Relaxed structures from a DFT study of interstitial C in SiO2 (P3221)

They can include metastable forms, forms that only their symmetry keeps from distorting, and reference structures, such as a clean host or a free molecule. Many lattices were held, and may come from another functional. Learned potentials proposed many of the starting structures, and made any amorphous part.

A supercell with the defect (1 C, 48 O and 24 Si atoms, charge -1, net moment 1 μB), relaxed in r2SCAN:
73
Lattice="0 -8.5203 -5.416 0 8.5203 -5.416 9.8384 0 -5.416" pbc="T T T"
O 8.271 0.583 -13.72
O 6.321 -1.108 -13.289
O 8.779 3.124 -13.334
Si 9.715 4.253 -12.664
Si 9.69 -4.221 -12.618
Si 7.264 0.004 -12.6
O 8.81 -3.04 -11.979
O 6.32 1.155 -11.97
O 8.763 5.348 -11.979
O 8.188 -0.586 -11.425
O 3.134 -0.502 -11.384
O 5.662 3.63 -11.425
Si 8.657 6.512 -10.869
Si 3.733 -1.907 -10.844
Si 8.771 -1.946 -10.782
Si 6.223 2.265 -10.795
O 6.408 -3.693 -10.66
O 7.739 -6.256 -10.222
O 5.148 -1.618 -10.164
O 2.804 2.514 -10.24
O 7.683 2.543 -10.167
O 2.731 -2.516 -9.718
O 7.677 6.025 -9.677
O 0.39 1.755 -9.631
O 5.232 1.769 -9.618
O 7.902 -2.301 -9.487
Si 6.265 -2.455 -9.264
Si 1.286 -2.255 -9.061
Si 6.215 6.318 -9.062
Si 8.744 -6.579 -9.022
Si 3.761 2.048 -9.015
Si 8.661 2.025 -8.985
O 5.595 4.956 -8.487
O 0.777 -3.637 -8.396
O 3.198 0.687 -8.364
O 8.11 0.651 -8.375
O 5.714 -3.66 -8.304
O 6.262 -1.245 -7.998
O 3.834 -5.422 -7.861
O 1.365 -1.128 -7.905
O 3.783 3.195 -7.877
O 8.742 3.154 -7.826
Si 7.122 -0.099 -7.311
Si 4.757 -4.265 -7.195
Si 2.282 0.008 -7.226
Si 4.696 4.39 -7.249
O 3.751 5.605 -6.701
O 1.311 -7.3 -6.628
O 6.194 1.043 -6.597
O 3.791 -3.151 -6.528
O 1.32 1.103 -6.537
O 8.107 -0.666 -6.132
O 3.223 -0.623 -6.08
O 0.823 3.621 -6.095
O 0.78 -4.831 -6.022
C 5.754 3.842 -5.884
Si 1.322 -6.225 -5.42
Si 3.786 -1.978 -5.418
Si 6.23 2.149 -5.399
Si 1.304 2.248 -5.395
O 0.449 -1.717 -4.84
O 5.259 -1.664 -4.838
O 2.781 2.451 -4.775
O 0.273 6.776 -4.796
O 2.844 -2.439 -4.181
O 5.245 1.617 -4.194
O 0.292 1.808 -4.214
Si 1.354 -2.226 -3.602
Si 3.789 1.964 -3.599
O 0.809 -3.616 -2.985
O 3.213 0.601 -2.951
O 1.333 -1.123 -2.417
Si 2.251 0.042 -1.786

A supercell with the defect (1 C, 48 O and 24 Si atoms, charge -1, net moment 1 μB), relaxed in HSE06:
73
Lattice="0 -8.5203 -5.416 0 8.5203 -5.416 9.8384 0 -5.416" pbc="T T T"
O 8.281 0.597 -13.708
O 6.327 -1.093 -13.306
O 8.784 3.136 -13.346
Si 9.719 4.254 -12.665
Si 9.694 -4.223 -12.617
Si 7.272 0.005 -12.604
O 8.81 -3.06 -11.962
O 6.331 1.146 -11.962
O 8.771 5.339 -11.968
O 8.19 -0.605 -11.44
O 3.143 -0.515 -11.396
O 5.661 3.614 -11.429
Si 8.65 6.508 -10.87
Si 8.765 -1.955 -10.781
Si 3.725 -1.919 -10.845
Si 6.221 2.255 -10.794
O 6.395 -3.709 -10.631
O 7.727 -6.262 -10.212
O 5.133 -1.634 -10.158
O 2.795 2.522 -10.221
O 7.67 2.541 -10.155
O 2.71 -2.516 -9.73
O 7.663 6.026 -9.687
O 0.38 1.76 -9.642
O 5.221 1.76 -9.63
O 7.89 -2.301 -9.493
Si 6.259 -2.45 -9.259
Si 1.277 -2.247 -9.062
Si 6.211 6.324 -9.064
Si 8.742 -6.572 -9.022
Si 8.66 2.028 -8.986
Si 3.763 2.051 -9.012
O 5.601 4.97 -8.473
O 0.772 -3.62 -8.388
O 3.203 0.696 -8.356
O 8.121 0.657 -8.369
O 5.725 -3.638 -8.276
O 6.264 -1.225 -8.018
O 3.85 -5.412 -7.878
O 1.371 -1.117 -7.916
O 3.807 3.193 -7.876
O 8.752 3.157 -7.834
Si 7.128 -0.095 -7.318
Si 4.763 -4.267 -7.191
Si 2.291 0.006 -7.228
Si 4.706 4.391 -7.242
O 3.75 5.59 -6.693
O 1.33 -7.305 -6.617
O 6.207 1.046 -6.601
O 3.792 -3.167 -6.516
O 1.335 1.094 -6.527
O 8.102 -0.68 -6.145
O 3.229 -0.64 -6.096
O 0.826 3.608 -6.109
O 0.79 -4.841 -6.035
C 5.761 3.844 -5.876
Si 1.325 -6.226 -5.418
Si 3.78 -1.988 -5.419
Si 6.228 2.147 -5.404
Si 1.302 2.244 -5.398
O 0.435 -1.718 -4.831
O 5.246 -1.671 -4.832
O 2.768 2.456 -4.765
O 0.255 6.781 -4.786
O 2.831 -2.437 -4.19
O 5.232 1.616 -4.215
O 0.281 1.811 -4.228
Si 1.35 -2.218 -3.601
Si 3.788 1.97 -3.605
O 0.81 -3.601 -2.974
O 3.223 0.614 -2.944
O 1.344 -1.109 -2.428
Si 2.264 0.044 -1.787

A supercell with the defect (1 C, 48 O and 24 Si atoms, charge -1, net moment 1 μB), relaxed in PBEsol:
73
Lattice="0 -8.5203 -5.416 0 8.5203 -5.416 9.8384 0 -5.416" pbc="T T T"
O 8.27 0.555 -13.742
O 6.297 -1.12 -13.272
O 8.765 3.105 -13.317
Si 9.705 4.252 -12.663
Si 9.683 -4.221 -12.615
Si 7.254 0.005 -12.603
O 8.792 -3.027 -11.996
O 6.308 1.174 -11.992
O 8.737 5.355 -11.995
O 8.181 -0.566 -11.408
O 3.13 -0.484 -11.371
O 5.658 3.655 -11.403
Si 8.656 6.515 -10.867
Si 3.736 -1.901 -10.844
Si 8.771 -1.94 -10.781
Si 6.229 2.274 -10.795
O 6.43 -3.688 -10.654
O 2.825 2.532 -10.25
O 7.76 -6.25 -10.243
O 5.165 -1.603 -10.177
O 7.703 2.556 -10.181
O 2.749 -2.524 -9.701
O 7.691 6.016 -9.657
O 0.412 1.743 -9.617
O 5.251 1.755 -9.604
O 7.92 -2.301 -9.464
Si 6.271 -2.455 -9.261
Si 1.289 -2.263 -9.06
Si 6.212 6.313 -9.063
Si 8.75 -6.59 -9.025
Si 3.768 2.041 -9.013
Si 8.666 2.019 -8.984
O 5.582 4.937 -8.509
O 0.776 -3.66 -8.411
O 8.109 0.63 -8.392
O 3.195 0.663 -8.387
O 5.708 -3.68 -8.32
O 6.247 -1.262 -7.985
O 1.343 -1.141 -7.887
O 3.818 -5.439 -7.84
O 8.727 3.141 -7.806
O 3.775 3.173 -7.849
Si 7.114 -0.101 -7.312
Si 4.746 -4.266 -7.192
Si 2.272 0.009 -7.228
Si 4.691 4.389 -7.242
O 3.733 5.614 -6.715
O 1.303 -7.281 -6.646
O 1.303 1.12 -6.556
O 6.177 1.053 -6.615
O 3.768 -3.14 -6.544
O 3.219 -0.6 -6.065
O 8.102 -0.647 -6.115
O 0.82 3.646 -6.075
O 0.778 -4.808 -6.001
C 5.766 3.862 -5.874
Si 1.33 -6.216 -5.419
Si 3.785 -1.97 -5.418
Si 6.234 2.158 -5.405
Si 1.31 2.257 -5.394
O 0.463 -1.708 -4.856
O 5.274 -1.653 -4.856
O 2.801 2.464 -4.79
O 0.289 6.78 -4.813
O 2.858 -2.445 -4.165
O 5.267 1.608 -4.181
O 0.313 1.799 -4.196
Si 1.354 -2.229 -3.601
Si 3.796 1.958 -3.6
O 0.805 -3.633 -2.999
O 3.212 0.578 -2.973
O 1.311 -1.13 -2.403
Si 2.245 0.043 -1.789

A supercell with the defect (1 C, 48 O and 24 Si atoms, charge -1, net moment 1 μB), relaxed in RPBE:
73
Lattice="0 -8.5203 -5.416 0 8.5203 -5.416 9.8384 0 -5.416" pbc="T T T"
O 8.255 0.535 -13.758
O 6.278 -1.135 -13.253
O 8.746 3.094 -13.299
Si 9.697 4.251 -12.663
Si 9.678 -4.217 -12.619
Si 7.238 0.005 -12.601
O 8.798 -2.996 -12.022
O 6.283 1.184 -12.005
O 8.725 5.362 -12
O 3.128 -0.47 -11.36
O 8.175 -0.537 -11.393
O 5.66 3.679 -11.397
Si 8.667 6.52 -10.859
Si 3.748 -1.891 -10.84
Si 8.776 -1.923 -10.787
Si 6.228 2.286 -10.799
O 6.427 -3.67 -10.699
O 7.772 -6.237 -10.254
O 2.828 2.533 -10.269
O 5.181 -1.571 -10.176
O 7.716 2.562 -10.2
O 2.777 -2.535 -9.685
O 0.42 1.731 -9.6
O 5.261 1.764 -9.594
O 7.71 6.01 -9.638
O 7.933 -2.309 -9.464
Si 6.277 -2.455 -9.262
Si 1.306 -2.275 -9.055
Si 6.219 6.298 -9.055
Si 8.747 -6.597 -9.021
Si 3.763 2.038 -9.018
Si 8.667 2.021 -8.986
O 5.591 4.909 -8.514
O 0.793 -3.686 -8.419
O 3.199 0.646 -8.399
O 8.112 0.624 -8.398
O 5.712 -3.703 -8.341
O 6.249 -1.276 -7.958
O 1.343 -1.156 -7.869
O 3.802 -5.442 -7.829
O 8.702 3.149 -7.804
O 3.736 3.174 -7.85
Si 7.119 -0.101 -7.302
Si 4.742 -4.261 -7.199
Si 2.273 0.009 -7.225
Si 4.678 4.38 -7.247
O 1.275 -7.284 -6.652
O 3.733 5.622 -6.716
O 3.758 -3.12 -6.569
O 1.293 1.128 -6.566
O 6.164 1.053 -6.615
O 8.119 -0.628 -6.096
O 0.825 3.664 -6.067
O 0.762 -4.801 -5.987
O 3.23 -0.576 -6.049
C 5.75 3.85 -5.88
Si 1.321 -6.218 -5.418
Si 3.791 -1.964 -5.42
Si 6.234 2.156 -5.397
Si 1.315 2.264 -5.395
O 0.474 -1.686 -4.862
O 5.288 -1.659 -4.858
O 2.818 2.471 -4.803
O 0.313 6.78 -4.817
O 2.864 -2.458 -4.166
O 5.279 1.598 -4.16
O 0.326 1.798 -4.185
Si 1.353 -2.236 -3.604
Si 3.796 1.952 -3.596
O 0.796 -3.651 -3.018
O 3.202 0.566 -2.979
O 1.298 -1.147 -2.389
Si 2.232 0.04 -1.785
